Relaxed point defects in InN (P63mc)

Each is one defect in a periodic cell, named by the atoms that it adds and removes. Nearby atoms may have rearranged, and its site needn't be the most stable one. Unless it was free, the lattice is the bulk crystal's, which may come from another functional.

One N vacancy (In36N35, charge +1), relaxed in r2SCAN+rVV10:
71
Lattice="10.5917 0 0 5.2959 9.1727 0 0 0 11.4661" pbc="T T T"
In 10.588 0.01 0.014
In 8.833 3.05 0.019
In 12.346 3.05 0.01
N 10.593 0.021 2.199
N 5.297 3.059 2.156
N 8.841 3.051 2.205
N 12.349 3.054 2.193
N 3.535 6.117 2.155
N 7.058 6.115 2.157
N 10.592 6.117 2.156
N 8.827 9.172 2.156
N 12.356 9.171 2.155
In 3.541 2.032 2.859
In 7.052 2.03 2.857
In 10.598 2.044 2.919
In 5.295 5.095 2.862
In 8.826 5.11 2.862
In 12.358 5.11 2.856
In 7.071 8.149 2.864
In 10.591 8.154 2.859
In 14.114 8.152 2.859
N 3.522 2.039 5.025
N 7.077 2.034 5.02
N 5.298 5.097 5.02
N 8.836 5.091 5.021
N 12.353 5.091 5.02
N 7.058 8.167 5.028
N 10.593 8.156 5.019
N 14.127 8.17 5.025
In 0.002 0.003 5.725
In 5.303 3.069 5.738
In 8.828 3.062 5.723
In 12.357 3.06 5.72
In 3.542 6.114 5.737
In 7.057 6.113 5.739
In 10.592 6.127 5.738
In 8.834 9.17 5.739
In 12.35 9.17 5.741
N 3.532 0 7.895
N 7.062 0.001 7.897
N 10.592 0.024 7.871
N 5.298 3.058 7.895
N 8.84 3.051 7.872
N 12.347 3.053 7.87
N 3.533 6.12 7.894
N 7.061 6.118 7.897
N 10.592 6.113 7.895
In 1.774 1.021 8.608
In 5.296 1.02 8.604
In 8.821 1.021 8.611
In 3.531 4.08 8.597
In 7.067 4.079 8.602
In 10.594 4.082 8.611
In 5.298 7.144 8.596
In 8.83 7.137 8.604
In 12.355 7.136 8.603
N 1.759 1.018 10.762
N 5.29 1.017 10.758
N 8.823 1.019 10.767
N 3.516 4.071 10.759
N 7.07 4.068 10.768
N 10.587 4.071 10.767
N 5.291 7.148 10.756
N 8.821 7.132 10.758
N 12.35 7.132 10.757
In 5.29 3.055 11.454
In 7.056 6.116 11.454
In 10.585 6.116 11.458
In 14.115 6.117 11.453
In 8.824 9.169 11.458
In 12.348 9.169 11.457

One In vacancy (In35N36, charge -3), relaxed in r2SCAN+rVV10:
71
Lattice="10.5917 0 0 5.2959 9.1727 0 0 0 11.4661" pbc="T T T"
In 3.508 0.007 0.008
In 7.065 0.004 0.009
In 5.286 3.07 0.027
In 3.535 6.104 0.027
In 7.043 6.108 0.029
In 10.584 6.094 0.006
In 10.58 0.021 0.065
In 8.832 3.046 0.065
In 12.327 3.044 0.069
N 1.824 3.089 2.143
N 8.772 3.086 2.142
N 5.295 9.11 2.142
N 5.3 3.042 2.184
N 7.082 6.13 2.185
N 10.596 6.123 2.164
N 14.111 6.128 2.184
N 8.838 9.172 2.166
N 12.346 9.166 2.167
In 5.302 5.1 2.84
In 3.476 2.058 2.853
In 7.12 2.053 2.85
In 8.846 5.037 2.852
In 12.347 5.038 2.851
In 7.02 8.203 2.856
In 10.589 8.151 2.866
In 14.164 8.197 2.853
N 3.552 2.045 5.03
N 7.06 2.042 5.028
N 5.306 5.105 5.018
N 8.834 5.111 5.029
N 12.369 5.114 5.029
N 7.076 8.158 5.032
N 10.598 8.16 5.035
N 14.123 8.156 5.03
N 10.605 2.045 5.123
In 3.531 0.015 5.724
In 7.076 0.012 5.722
In 10.599 0.055 5.68
In 8.875 3.04 5.667
In 12.329 3.043 5.672
In 5.307 3.065 5.713
In 3.537 6.127 5.713
In 7.075 6.127 5.712
In 10.601 6.112 5.723
N 3.532 0.001 7.898
N 7.06 -0.001 7.896
N 1.786 3.069 7.882
N 5.298 3.059 7.883
N 8.81 3.067 7.879
N 3.533 6.116 7.884
N 7.063 6.117 7.882
N 10.593 6.115 7.896
N 5.295 9.152 7.888
In 1.748 1.033 8.589
In 5.297 1.028 8.606
In 8.843 1.032 8.589
In 3.532 4.078 8.606
In 7.066 4.079 8.606
In 10.593 4.056 8.586
In 5.299 7.137 8.61
In 8.824 7.134 8.605
In 12.364 7.132 8.606
N 1.756 1.017 10.738
N 8.817 1.018 10.737
N 3.524 4.075 10.748
N 7.049 4.078 10.747
N 10.583 4.07 10.736
N 5.288 1.02 10.764
N 5.289 7.132 10.752
N 8.818 7.131 10.763
N 12.353 7.129 10.763

One In vacancy (In35N36, charge -2, atomic moments summing to 0.7 μB), loosely relaxed in r2SCAN+rVV10:
71
Lattice="10.5917 0 0 5.2959 9.1727 0 0 0 11.4661" pbc="T T T"
In 7.062 0.001 0.006
In 8.816 3.04 0.042
In 5.293 3.06 0.021
In 3.529 6.112 0.019
In 7.036 6.101 0.024
In 10.578 6.099 0.004
In 8.807 9.169 0.004
In 10.57 0.008 0.05
N 8.757 3.103 2.117
N 1.99 3.188 2.074
N 5.301 9.111 2.133
N 5.285 3.038 2.185
N 7.066 6.121 2.18
N 10.58 6.124 2.164
N 14.105 6.119 2.182
N 8.83 9.157 2.164
N 12.345 9.166 2.167
In 3.537 1.995 2.901
In 7.132 2.048 2.855
In 8.828 5.042 2.858
In 5.299 5.096 2.853
In 12.326 5.128 2.902
In 7.016 8.182 2.862
In 10.591 8.152 2.874
In 14.164 8.208 2.859
N 3.548 2.042 5.05
N 7.065 2.043 5.025
N 5.301 5.103 5.023
N 8.831 5.11 5.028
N 7.074 8.156 5.031
N 10.598 8.161 5.037
N 14.126 8.161 5.029
N 10.625 2.059 5.084
N 12.366 5.115 5.051
In 3.528 0.002 5.737
In 7.076 0.013 5.725
In 10.603 0.067 5.672
In 8.885 3.039 5.665
In 12.333 3.047 5.713
In 5.315 3.065 5.722
In 3.543 6.135 5.725
In 7.071 6.126 5.718
In 10.588 6.118 5.736
N 1.782 3.067 7.911
N 5.294 3.055 7.888
N 8.809 3.062 7.874
N 7.059 6.115 7.885
N 10.588 6.115 7.903
N 14.121 6.115 7.892
N 5.292 9.155 7.878
N 8.826 9.169 7.905
N 12.353 9.169 7.895
In 1.746 1.019 8.585
In 5.297 1.023 8.607
In 8.839 1.027 8.584
In 3.537 4.081 8.606
In 7.062 4.077 8.598
In 10.58 4.06 8.583
In 5.297 7.14 8.604
In 8.818 7.129 8.61
In 12.359 7.133 8.607
N 1.753 1.004 10.742
N 8.814 1.012 10.733
N 7.04 4.074 10.74
N 10.572 4.072 10.741
N 5.283 7.124 10.749
N 5.284 1.015 10.766
N 3.524 4.073 10.762
N 8.811 7.125 10.768
N 12.346 7.126 10.766
In 12.325 3.039 11.43

One interstitial N atom (In36N37, charge +1, atomic moments summing to 1.5 μB), loosely relaxed in r2SCAN+rVV10:
73
Lattice="10.5917 0 0 5.2959 9.1727 0 0 0 11.4661" pbc="T T T"
In 5.301 3.044 0.01
N 5.814 9.028 1.706
N 3.612 0.005 2.128
N 7.06 0.01 2.136
N 1.775 3.03 2.141
N 8.804 3.064 2.132
N 3.555 6.101 2.137
N 7.076 6.056 2.132
N 10.61 6.1 2.148
N 5.301 3.049 2.171
N 10.29 0.157 2.667
In 12.38 5.074 2.835
In 3.542 2.025 2.868
In 7.062 2.033 2.876
In 5.306 5.08 2.874
In 8.843 5.081 2.853
In 7.335 8.002 2.913
In 10.628 8.141 2.85
In 10.57 2.301 3.007
In 13.893 8.018 3.003
N 3.538 2.037 5.02
N 7.075 2.037 5.031
N 5.304 5.098 5.026
N 8.839 5.104 5.005
N 12.367 5.1 4.987
N 10.603 8.146 5.002
N 7.075 8.153 5.016
N 10.598 2.092 5.116
N 14.089 8.128 5.112
In 3.559 0.002 5.722
In 10.588 0.01 5.675
In 1.804 3.088 5.749
In 5.304 3.057 5.727
In 7.074 6.105 5.727
In 10.608 6.113 5.719
In 7.035 0.011 5.767
In 8.805 3.09 5.771
In 3.53 6.078 5.758
N 1.783 3.083 7.89
N 5.298 3.052 7.887
N 8.824 3.072 7.915
N 3.519 6.084 7.902
N 7.088 6.094 7.873
N 10.602 6.106 7.878
N 5.307 9.166 7.87
N 8.861 9.151 7.867
N 12.347 9.164 7.912
In 1.809 1.031 8.493
In 8.817 1.025 8.542
In 5.305 7.095 8.507
In 5.299 1.024 8.611
In 3.547 4.063 8.633
In 7.052 4.07 8.612
In 10.603 4.076 8.597
In 8.841 7.124 8.59
In 12.359 7.125 8.597
N 1.83 1.034 10.641
N 8.82 1.016 10.715
N 5.303 7.069 10.665
N 8.827 7.123 10.749
N 5.311 1.012 10.761
N 3.533 4.061 10.786
N 7.062 4.057 10.762
N 10.598 4.065 10.753
N 12.359 7.121 10.755
In 5.334 9.151 11.058
In 1.761 3.029 11.439
In 8.835 3.046 11.438
In 3.537 6.112 11.436
In 7.062 6.1 11.434
In 10.593 6.104 11.449
In 8.835 9.166 11.432
In 12.368 9.158 11.442

One interstitial N atom (In36N37, charge +3), loosely relaxed in r2SCAN+rVV10:
73
Lattice="10.5917 0 0 5.2959 9.1727 0 0 0 11.4661" pbc="T T T"
In 5.29 3.067 -0.001
In 8.837 3.073 0.018
In 12.334 3.084 0.004
In 14.097 6.132 0.004
In 12.353 9.171 0.01
N 3.772 0.055 2.001
N 7.151 5.893 2.003
N 10.632 6.111 2.148
N 7.19 0.02 2.167
N 1.764 3.023 2.168
N 8.889 2.962 2.176
N 5.311 3.063 2.16
N 3.579 6.16 2.167
In 7.561 7.876 2.397
In 3.552 2.03 2.836
In 5.329 5.101 2.837
In 7.064 2.053 2.88
In 8.926 5.004 2.857
In 12.399 5.091 2.862
In 10.734 8.144 2.851
In 10.632 2.095 3.017
In 14.112 8.118 3.005
N 5.742 8.934 3.119
N 6.131 8.715 4.382
N 7.26 8.065 4.594
N 3.459 2.066 4.99
N 6.995 2.099 5.032
N 12.346 5.129 5.005
N 5.258 5.183 4.992
N 8.803 5.176 4.994
N 10.525 8.167 4.987
N 10.499 2.197 5.138
N 13.962 8.2 5.125
In 3.577 0.084 5.732
In 5.221 3.127 5.694
In 7.036 6.069 5.731
In 10.59 6.141 5.721
In 6.917 0.073 5.757
In 12.334 3.127 5.768
In 8.71 3.18 5.761
In 14.075 6.147 5.76
In 10.14 0.287 6.001
N 5.236 3.112 7.847
N 3.501 0.019 7.862
N 7.022 0.032 7.901
N 8.794 3.102 7.905
N 12.335 3.113 7.913
N 10.585 6.138 7.872
N 14.084 6.135 7.905
N 7.047 6.156 7.863
N 10.538 0.048 8.064
In 1.781 1.092 8.56
In 5.277 1.087 8.56
In 3.501 4.115 8.638
In 7.009 4.087 8.564
In 10.562 4.115 8.609
In 5.26 7.109 8.558
In 8.832 7.15 8.567
In 12.33 7.17 8.605
In 8.702 1.11 8.666
N 1.802 1.046 10.75
N 5.359 1.061 10.697
N 7.066 4.004 10.7
N 5.304 7.092 10.75
N 8.824 7.143 10.726
N 8.822 1.032 10.817
N 3.519 4.089 10.793
N 10.578 4.089 10.761
N 12.351 7.153 10.758
In 5.32 9.163 11.037
In 3.617 0.034 11.312
In 7.086 6.029 11.316
In 10.591 6.127 11.448

One interstitial N atom (In36N37, charge -1), loosely relaxed in r2SCAN+rVV10:
73
Lattice="10.5917 0 0 5.2959 9.1727 0 0 0 11.4661" pbc="T T T"
In 5.305 3.05 0.025
N 0.533 0.03 1.928
N 3.668 0.015 2.094
N 7.029 0.007 2.096
N 1.777 3.037 2.138
N 8.805 3.067 2.107
N 3.536 6.095 2.119
N 7.081 6.068 2.115
N 5.313 3.064 2.186
N 10.607 6.084 2.155
In 12.38 5.06 2.846
In 10.629 8.129 2.848
In 3.538 2.018 2.851
In 7.078 2.013 2.862
In 5.302 5.109 2.868
In 8.831 5.076 2.854
In 7.33 8.058 2.856
N 10.239 0.12 2.998
In 10.565 2.237 2.966
In 13.88 8.032 2.972
N 3.545 2.03 5.01
N 7.085 2.024 5.022
N 5.303 5.101 5.024
N 8.83 5.094 5.007
N 12.373 5.091 5.001
N 7.134 8.123 4.984
N 10.601 8.14 5.001
N 10.61 2.149 5.106
N 14.023 8.081 5.119
In 15.877 9.165 5.442
In 5.313 3.055 5.702
In 7.075 6.116 5.725
In 10.607 6.106 5.704
In 8.854 9.165 5.722
In 1.813 3.08 5.754
In 8.816 3.081 5.771
In 3.53 6.074 5.78
In 12.327 9.171 5.781
N 5.304 9.159 7.712
N 1.79 3.063 7.902
N 5.304 3.056 7.863
N 8.826 3.058 7.92
N 3.532 6.08 7.932
N 7.076 6.103 7.882
N 10.6 6.099 7.868
N 8.854 9.158 7.872
N 12.348 9.168 7.933
In 1.757 0.992 8.495
In 8.866 0.99 8.531
In 5.303 7.155 8.516
In 5.297 1.034 8.6
In 3.556 4.051 8.632
In 7.053 4.072 8.601
In 10.608 4.069 8.592
In 8.843 7.125 8.582
In 12.358 7.12 8.591
N 1.8 1.011 10.642
N 5.309 1.035 10.743
N 8.838 1.001 10.704
N 10.603 4.062 10.747
N 5.3 7.117 10.682
N 8.838 7.122 10.743
N 12.352 7.116 10.747
N 3.537 4.054 10.781
N 7.06 4.067 10.752
In 5.328 9.168 11.334
In 3.542 0.004 11.409
In 1.763 3.009 11.441
In 8.832 3.036 11.415
In 3.539 6.109 11.421
In 7.057 6.114 11.42
In 12.362 9.163 11.409
In 10.595 6.096 11.458

One interstitial N atom (In36N37, charge -3), loosely relaxed in r2SCAN+rVV10:
73
Lattice="10.5917 0 0 5.2959 9.1727 0 0 0 11.4661" pbc="T T T"
In 7.06 6.142 0.033
In 5.261 3.026 0.055
In 8.864 3.024 0.054
N 7.061 0.009 2.144
N 12.358 3.137 2.06
N 3.544 6.103 2.148
N 8.887 9.134 2.054
N 15.83 9.122 2.053
N 5.247 3.022 2.21
N 8.884 3.017 2.207
N 10.579 6.108 2.152
N 7.064 6.153 2.186
In 12.356 5.096 2.843
In 10.587 8.157 2.837
In 14.126 8.152 2.831
In 7.064 2.049 2.876
In 5.31 5.081 2.877
In 8.814 5.078 2.877
In 3.415 1.978 2.98
In 10.708 1.97 2.97
In 7.064 8.239 2.955
N 1.76 0.972 4.045
N 7.076 2.045 5.029
N 5.295 5.104 5.027
N 8.842 5.098 5.028
N 12.362 5.107 5.006
N 10.568 8.194 5.001
N 14.164 8.189 4.995
N 3.72 2.196 5.192
N 10.428 2.194 5.188
N 7.084 7.871 5.163
In 0.14 0.067 5.592
In 3.41 0.078 5.593
In 1.777 2.995 5.647
In 7.073 0.002 5.687
In 10.593 6.145 5.686
In 14.131 6.142 5.688
In 5.407 3.123 5.823
In 8.739 3.12 5.827
In 7.067 5.971 5.842
N 0.012 0.002 7.827
N 3.53 0.006 7.826
N 12.363 3.072 7.863
N 3.534 6.12 7.863
N 10.596 6.122 7.861
N 12.363 9.168 7.863
N 5.352 3.084 7.984
N 8.787 3.083 7.987
N 7.067 6.047 7.998
In 1.771 1.026 8.545
In 5.288 1.015 8.553
In 8.849 1.012 8.554
In 3.538 4.076 8.565
In 10.6 4.078 8.568
In 5.307 7.15 8.554
In 12.361 7.134 8.58
In 8.825 7.153 8.552
In 7.069 4.064 8.787
N 1.763 1.017 10.702
N 5.305 1.019 10.712
N 8.816 1.018 10.712
N 3.547 4.078 10.722
N 10.577 4.081 10.724
N 5.294 7.113 10.712
N 8.824 7.117 10.71
N 12.355 7.127 10.746
N 7.063 4.059 10.921
In 12.357 3.062 11.422
In 5.288 9.16 11.415
In 8.83 9.163 11.417
In 7.059 0.005 11.452
In 3.538 6.104 11.457
In 10.578 6.108 11.46

One interstitial N atom (In36N37, charge +2, atomic moments summing to 0.7 μB), loosely relaxed in r2SCAN+rVV10:
73
Lattice="10.5917 0 0 5.2959 9.1727 0 0 0 11.4661" pbc="T T T"
N 5.745 8.914 1.706
N 3.6 0.024 2.136
N 7.031 0.027 2.134
N 1.793 3.045 2.145
N 8.829 3.051 2.146
N 3.557 6.114 2.136
N 7.082 6.086 2.133
N 5.311 3.071 2.16
N 10.614 6.105 2.15
N 10.251 0.211 2.502
In 12.387 5.089 2.847
In 3.564 2.049 2.881
In 7.057 2.051 2.881
In 5.311 5.095 2.877
In 8.851 5.085 2.857
In 10.614 8.147 2.856
In 7.419 7.984 2.973
In 13.811 8.005 2.991
In 10.61 2.391 3.055
N 3.55 2.05 5.028
N 7.084 2.051 5.029
N 5.32 5.108 5.022
N 8.853 5.108 5.004
N 12.377 5.108 4.998
N 7.085 8.161 5.038
N 10.61 8.156 5.005
N 10.613 2.09 5.125
N 14.124 8.153 5.067
In 0.015 0.019 5.721
In 3.575 0.023 5.742
In 5.317 3.072 5.736
In 3.549 6.09 5.743
In 7.089 6.099 5.738
In 10.618 6.124 5.728
In 7.046 0.027 5.752
In 1.824 3.099 5.771
In 8.811 3.097 5.774
N 1.781 3.072 7.907
N 5.303 3.051 7.893
N 8.828 3.069 7.911
N 3.516 6.085 7.881
N 7.097 6.086 7.877
N 10.603 6.103 7.883
N 5.302 9.156 7.912
N 8.852 9.153 7.883
N 12.343 9.157 7.891
In 1.813 1.032 8.515
In 8.791 1.032 8.529
In 5.306 7.058 8.495
In 5.3 1.022 8.606
In 3.55 4.064 8.622
In 7.06 4.064 8.617
In 10.601 4.078 8.602
In 8.846 7.121 8.594
In 12.36 7.121 8.595
N 1.789 1.008 10.694
N 8.799 1.003 10.713
N 5.294 7.031 10.656
N 5.29 1.003 10.756
N 3.523 4.046 10.775
N 7.062 4.043 10.77
N 10.588 4.053 10.758
N 8.824 7.113 10.753
N 12.354 7.113 10.753
In 5.292 9.107 10.937
In 1.752 3.03 11.439
In 8.833 3.03 11.438
In 3.521 6.09 11.429
In 7.066 6.086 11.425
In 10.589 6.092 11.447
In 8.828 9.148 11.435
In 12.342 9.146 11.434
In 5.292 3.035 11.464

One interstitial N atom (In36N37, charge -2, atomic moments summing to 0.8 μB), loosely relaxed in r2SCAN+rVV10:
73
Lattice="10.5917 0 0 5.2959 9.1727 0 0 0 11.4661" pbc="T T T"
In 5.275 3.041 0.018
In 8.862 3.04 0.043
In 7.067 6.146 0.035
N 7.08 0.012 2.146
N 12.383 3.143 2.056
N 10.588 6.118 2.148
N 8.903 9.165 2.073
N 15.869 9.161 2.122
N 8.894 3.04 2.196
N 5.298 3.059 2.17
N 3.555 6.123 2.15
N 7.081 6.179 2.19
In 12.367 5.111 2.839
In 10.605 8.163 2.841
In 3.491 2.031 2.905
In 7.086 2.055 2.866
In 5.327 5.108 2.87
In 8.822 5.094 2.877
In 14.141 8.164 2.853
In 10.716 2.015 2.956
In 7.097 8.263 2.969
N 1.863 1.072 4.114
N 7.065 2.023 5.018
N 5.284 5.092 5.021
N 8.827 5.084 5.035
N 12.342 5.063 5.001
N 14.114 8.147 5.014
N 10.547 8.17 5.003
N 10.403 2.095 5.15
N 3.73 2.169 5.12
N 7.014 7.919 5.154
In 3.412 0.055 5.615
In 1.762 2.949 5.625
In 0.047 0.011 5.681
In 10.589 6.122 5.692
In 14.106 6.1 5.695
In 12.337 9.161 5.699
In 5.41 3.112 5.798
In 8.738 3.09 5.807
In 7.05 5.994 5.821
N 3.516 0.001 7.828
N 1.761 3.046 7.836
N 3.527 6.11 7.868
N 10.591 6.115 7.864
N 12.353 9.164 7.872
N 15.878 9.161 7.879
N 5.335 3.071 7.953
N 8.789 3.069 7.965
N 7.058 6.057 7.979
In 1.758 1.015 8.565
In 5.277 1.007 8.555
In 8.828 1.01 8.585
In 3.522 4.063 8.553
In 10.599 4.069 8.559
In 5.295 7.131 8.585
In 8.822 7.146 8.559
In 12.356 7.128 8.584
In 7.065 4.065 8.748
N 1.764 1.017 10.721
N 5.306 1.021 10.713
N 8.824 1.017 10.744
N 3.547 4.082 10.709
N 10.582 4.083 10.715
N 5.296 7.127 10.743
N 8.827 7.128 10.717
N 12.357 7.129 10.747
N 7.071 4.075 10.883
In 12.36 3.07 11.411
In 8.834 9.17 11.426
In 7.058 0.004 11.455
In 3.536 6.106 11.457
In 10.58 6.111 11.454
In 5.297 9.169 11.459

One interstitial In atom (In37N36, charge +3), loosely relaxed in r2SCAN+rVV10:
73
Lattice="10.5917 0 0 5.2959 9.1727 0 0 0 11.4661" pbc="T T T"
In 1.762 3.041 0.033
In 10.601 6.114 0.033
In 14.109 6.115 0.034
In 5.298 9.169 0.028
In 8.819 9.168 0.029
In 12.354 9.154 0.035
N 5.466 3.152 2.053
N 8.667 3.159 2.055
N 7.071 5.922 2.059
N 10.612 6.119 2.201
N 14.116 6.118 2.201
N 12.362 9.159 2.202
N 0.075 0.039 2.264
N 3.458 0.042 2.272
N 1.771 2.959 2.279
In 3.81 2.188 2.68
In 10.321 2.183 2.684
In 7.059 7.845 2.684
In 7.067 2.011 2.891
In 5.276 5.109 2.891
In 8.861 5.112 2.894
In 12.363 5.09 2.924
In 10.595 8.152 2.923
In 14.126 8.151 2.922
In 1.775 1.028 3.898
N 3.469 2 4.971
N 7.07 2.042 5.038
N 10.672 2 4.968
N 5.304 5.101 5.038
N 8.837 5.103 5.04
N 7.069 8.249 4.967
N 12.366 5.132 5.068
N 10.627 8.14 5.066
N 14.106 8.143 5.066
In 5.297 3.059 5.741
In 8.843 3.06 5.741
In 7.07 6.131 5.737
In 7.07 0.01 5.785
In 3.545 6.119 5.789
In 10.598 6.117 5.792
In 12.369 3.194 5.891
In 8.949 9.113 5.89
In 15.783 9.115 5.889
N 5.264 3.035 7.885
N 8.861 3.035 7.885
N 3.534 6.111 7.939
N 10.594 6.111 7.941
N 7.063 6.155 7.88
N 12.359 9.17 7.935
N 1.767 3.055 7.989
N 5.298 9.172 7.99
N 8.83 9.169 7.989
In 7.063 4.078 8.484
In 12.36 7.133 8.647
In 1.769 1.017 8.67
In 5.314 1.015 8.661
In 8.812 1.015 8.66
In 3.538 4.089 8.662
In 10.589 4.088 8.663
In 5.29 7.121 8.66
In 8.838 7.12 8.661
N 7.058 4.072 10.618
N 1.763 1.01 10.821
N 5.29 1.004 10.818
N 8.825 1.005 10.817
N 3.517 4.071 10.82
N 10.598 4.07 10.821
N 5.288 7.133 10.816
N 8.83 7.132 10.818
N 12.354 7.128 10.797
In 5.335 3.076 11.362
In 8.781 3.076 11.363
In 7.059 6.061 11.366

N in place of one In atom (In35N37, charge +2), loosely relaxed in r2SCAN+rVV10:
72
Lattice="10.5917 0 0 5.2959 9.1727 0 0 0 11.4661" pbc="T T T"
In 10.584 0.128 0.039
In 8.936 2.994 0.045
In 7.095 6.143 0.021
In 1.817 3.095 0.069
N 3.506 0.036 2.137
N 5.396 3.102 2.14
N 10.601 6.097 2.133
N 3.603 6.19 2.139
N 12.298 9.152 2.132
N 1.847 3.11 2.175
N 7.107 6.169 2.203
N 10.391 0.539 2.43
N 9.203 2.615 2.43
In 3.553 2.096 2.815
In 12.4 5.098 2.812
In 7.003 1.959 2.903
In 5.327 5.129 2.879
In 8.899 5.119 2.937
In 10.526 8.132 2.864
In 14.007 8.154 2.902
In 7.077 8.259 2.931
N 9.999 1.702 3.077
N 10.307 1.875 4.399
N 3.539 2.02 4.986
N 7.017 2.011 5.027
N 5.284 5.101 5.032
N 12.331 5.128 4.982
N 10.559 8.145 5.016
N 14.063 8.139 5.028
N 8.811 5.098 5.054
N 7.043 8.158 5.051
In 1.802 3.091 5.56
In 8.762 3.059 5.665
In 15.841 9.126 5.665
In 3.524 0.01 5.75
In 5.277 3.074 5.753
In 7.033 6.113 5.773
In 10.588 6.124 5.754
In 14.112 6.102 5.751
In 12.307 9.155 5.765
N 12.33 3.048 7.742
N 10.58 0.041 7.817
N 8.851 3.038 7.816
N 3.517 0.011 7.901
N 5.321 3.072 7.911
N 3.547 6.139 7.908
N 7.055 6.117 7.936
N 10.589 6.108 7.905
N 12.34 9.171 7.912
In 1.751 1.046 8.577
In 5.282 1.032 8.605
In 8.814 1.02 8.583
In 3.52 4.078 8.557
In 7.104 4.072 8.635
In 10.602 4.062 8.579
In 8.832 7.147 8.609
In 12.354 7.13 8.605
In 5.305 7.181 8.63
N 1.751 1.068 10.749
N 3.569 4.105 10.711
N 5.281 1.04 10.758
N 8.797 1.008 10.755
N 7.166 4.064 10.842
N 10.622 4.056 10.75
N 12.361 7.123 10.758
N 5.33 7.235 10.834
N 8.84 7.153 10.758
In 3.514 0.02 11.433
In 5.323 3.079 11.437
In 3.554 6.138 11.437
In 10.591 6.108 11.43
In 12.316 9.158 11.431

N in place of one In atom (In35N37, charge +3, atomic moments summing to 0.7 μB), loosely relaxed in r2SCAN+rVV10:
72
Lattice="10.5917 0 0 5.2959 9.1727 0 0 0 11.4661" pbc="T T T"
In 10.567 0.117 0.033
In 8.909 2.989 0.029
In 7.086 6.138 0.015
N 2.069 3.243 2.049
N 3.496 0.018 2.134
N 5.381 3.093 2.143
N 10.582 6.091 2.133
N 3.595 6.183 2.144
N 12.303 9.15 2.128
N 7.098 6.15 2.195
N 10.413 0.554 2.412
N 9.211 2.632 2.414
In 3.623 2.027 2.864
In 7.011 1.955 2.901
In 5.324 5.123 2.888
In 8.88 5.109 2.942
In 12.381 5.197 2.865
In 10.53 8.128 2.864
In 7.081 8.222 2.937
In 14.02 8.167 2.899
N 10.03 1.725 3.06
N 10.332 1.894 4.384
N 3.527 2.017 5.007
N 7.018 2.01 5.022
N 5.276 5.095 5.036
N 12.328 5.122 5.008
N 10.559 8.145 5.012
N 14.067 8.146 5.021
N 8.805 5.097 5.056
N 7.04 8.15 5.052
In 1.831 3.109 5.647
In 8.763 3.059 5.663
In 15.846 9.13 5.661
In 5.286 3.073 5.763
In 7.026 6.107 5.781
In 10.572 6.129 5.765
In 14.121 6.116 5.763
In 8.816 9.165 5.761
In 12.307 9.155 5.764
N 10.572 0.04 7.811
N 8.842 3.033 7.813
N 12.33 3.051 7.8
N 3.513 0.005 7.906
N 5.314 3.066 7.918
N 7.045 6.114 7.941
N 10.581 6.109 7.91
N 14.133 6.141 7.917
N 12.333 9.167 7.909
In 1.744 1.024 8.573
In 5.278 1.024 8.606
In 8.805 1.015 8.577
In 3.53 4.087 8.565
In 7.097 4.069 8.632
In 10.577 4.068 8.576
In 8.821 7.141 8.611
In 12.345 7.13 8.608
In 5.301 7.183 8.63
N 1.743 1.044 10.749
N 8.788 1.003 10.749
N 3.572 4.109 10.728
N 5.272 1.036 10.759
N 7.152 4.063 10.838
N 10.594 4.06 10.752
N 8.83 7.147 10.76
N 12.352 7.118 10.761
N 5.323 7.231 10.835
In 3.512 0.009 11.428
In 1.799 3.086 11.396
In 5.326 3.069 11.436
In 10.581 6.111 11.428
In 14.14 6.149 11.437
In 12.309 9.155 11.426

In in place of one N atom (In37N35, charge +2), loosely relaxed in r2SCAN+rVV10:
72
Lattice="10.5917 0 0 5.2959 9.1727 0 0 0 11.4661" pbc="T T T"
In 10.586 6.153 0.024
In 5.293 9.15 0.042
In 8.854 9.151 0.012
In 12.322 9.151 0.014
In 1.763 3.045 0.064
In 8.83 3.045 0.066
N 5.301 3.05 2.147
N 3.541 6.077 2.109
N 7.052 6.077 2.112
N 1.762 3.026 2.246
N 10.591 6.13 2.167
N 5.304 9.098 2.207
N 8.853 9.153 2.156
N 12.338 9.156 2.158
N 8.868 3.017 2.253
In 3.564 2.003 2.829
In 7.046 2.01 2.822
In 5.295 5.08 2.842
In 8.829 5.105 2.805
In 12.352 5.108 2.799
In 7.118 8.096 2.796
In 14.076 8.101 2.787
In 10.617 1.948 2.894
In 10.594 8.145 2.899
N 3.609 1.991 4.997
N 6.997 2.004 4.988
N 5.285 5.097 5.012
N 8.807 5.215 4.96
N 12.356 5.206 4.962
N 7.152 8.111 4.955
N 14.046 8.124 4.954
N 10.597 8.156 5.047
In 5.308 8.898 5.458
In 2.17 3.31 5.663
In 8.437 3.317 5.676
In 3.548 6.144 5.736
In 7.029 6.137 5.74
In 10.581 6.135 5.739
In 8.845 9.15 5.749
In 12.343 9.163 5.745
In 5.303 3.075 5.753
In 10.583 2.116 6.734
N 10.586 0.124 7.786
N 8.866 3.036 7.91
N 12.301 3.036 7.887
N 5.294 3.063 7.904
N 7.057 6.119 7.892
N 10.586 6.131 7.887
N 14.116 6.125 7.886
N 8.842 9.161 7.893
N 12.335 9.164 7.89
In 5.294 1.021 8.615
In 3.552 4.097 8.635
In 8.828 7.136 8.612
In 12.347 7.139 8.609
In 5.293 7.161 8.567
In 1.872 0.96 8.735
In 8.711 0.962 8.744
In 7.037 4.095 8.652
In 10.584 4.216 8.77
N 12.353 7.129 10.749
N 5.29 7.156 10.704
N 1.765 1.009 10.839
N 5.293 1.02 10.753
N 8.823 1.008 10.846
N 3.508 4.054 10.766
N 7.079 4.055 10.784
N 8.82 7.128 10.752
N 10.593 4.08 10.869
In 3.532 6.112 11.421
In 7.047 6.115 11.426
In 5.292 3.048 11.46
